Relaxed structures: Pm-3m ScRh3(100) on Fm-3m RbF(100)

1 cell of ScRh3(100) on 1 of RbF(100), with [001] along [011]; the film is strained by +1.6% and +1.6% in the plane and −1.7% along its normal. The learned potential PET-MAD placed the film on the substrate, for up to three pairs of terminations. DFT then relaxed up to 6 Å on each side of the interface, with the rest of the substrate held and the rest of the film rigid, and the same atoms of each slab alone.

The interface (7 F, 7 Rb, 9 Rh and 3 Sc atoms), relaxed in r2SCAN+rVV10:
26
Lattice="3.9514 0 0 0 3.9514 0 0 0 43.2" pbc="T T F"
Rb 0 0.001 7.111
F 1.975 1.975 7.164
F 0.001 0.005 9.886
Rb 1.985 1.984 9.916
Rb 0 0 12.711
F 1.976 1.976 12.711
F 0 0 15.505
Rb 1.976 1.976 15.505
Rb 0 0 18.299
F 1.976 1.976 18.299
F 0.007 3.94 21.034
Rb 1.985 1.965 21.121
Rb 0.023 3.932 23.872
F 2 1.956 24.289
Sc 2.001 1.955 26.494
Rh 0.025 3.93 26.911
Rh 0.025 1.954 28.571
Rh 2.001 3.931 28.571
Sc 2.001 1.956 30.477
Rh 0.025 3.93 30.557
Rh 0.024 1.954 32.399
Rh 2.001 3.932 32.399
Sc 2.002 1.959 34.295
Rh 0.025 3.932 34.321
Rh 0.027 1.95 36.101
Rh 2.001 3.933 36.102

The strained slab of Pm-3m ScRh3(100) alone (9 Rh and 3 Sc atoms), relaxed in r2SCAN+rVV10:
12
Lattice="3.9514 0 0 0 3.9514 0 0 0 22.4" pbc="T T F"
Sc 2.001 1.955 6.455
Rh 0.026 3.93 6.628
Rh 0.026 1.955 8.368
Rh 2.002 3.931 8.368
Sc 2.001 1.956 10.276
Rh 0.026 3.93 10.338
Rh 0.025 1.954 12.191
Rh 2.002 3.932 12.191
Sc 2.003 1.959 14.087
Rh 0.026 3.932 14.113
Rh 0.027 1.95 15.893
Rh 2.002 3.933 15.894

The interface (7 F, 7 Rb, 9 Rh and 3 Sc atoms), relaxed in r2SCAN+rVV10:
26
Lattice="3.9514 0 0 0 3.9514 0 0 0 43.2" pbc="T T F"
Rb 0 0.001 7.104
F 1.975 1.975 7.157
F 0.001 0.005 9.878
Rb 1.985 1.984 9.909
Rb 0 0 12.704
F 1.976 1.976 12.704
F 0 0 15.498
Rb 1.976 1.976 15.498
Rb 0 0 18.292
F 1.976 1.976 18.292
F 0.001 0.006 21.06
Rb 1.977 1.982 21.099
Rb 0.013 0.035 23.82
F 1.984 2.01 23.955
Rh 1.937 2.011 26.683
Rh 3.914 0.034 26.861
Sc 1.94 0.035 28.592
Rh 3.917 2.01 28.631
Rh 3.915 0.035 30.505
Rh 1.94 2.011 30.506
Sc 1.938 0.036 32.392
Rh 3.915 2.011 32.412
Rh 3.915 0.032 34.308
Rh 1.941 2.01 34.308
Rh 3.918 2.008 36.14
Sc 1.942 0.034 36.175

The strained slab of Pm-3m ScRh3(100) alone (9 Rh and 3 Sc atoms), relaxed in r2SCAN+rVV10:
12
Lattice="3.9514 0 0 0 3.9514 0 0 0 22.4" pbc="T T F"
Rh 3.912 0.041 6.501
Rh 1.936 2.019 6.501
Sc 1.936 0.043 8.305
Rh 3.912 2.018 8.349
Rh 3.911 0.042 10.223
Rh 1.936 2.018 10.223
Sc 1.935 0.044 12.11
Rh 3.912 2.018 12.13
Rh 3.912 0.04 14.027
Rh 1.938 2.018 14.027
Sc 1.939 0.041 15.894
Rh 3.915 2.016 15.859
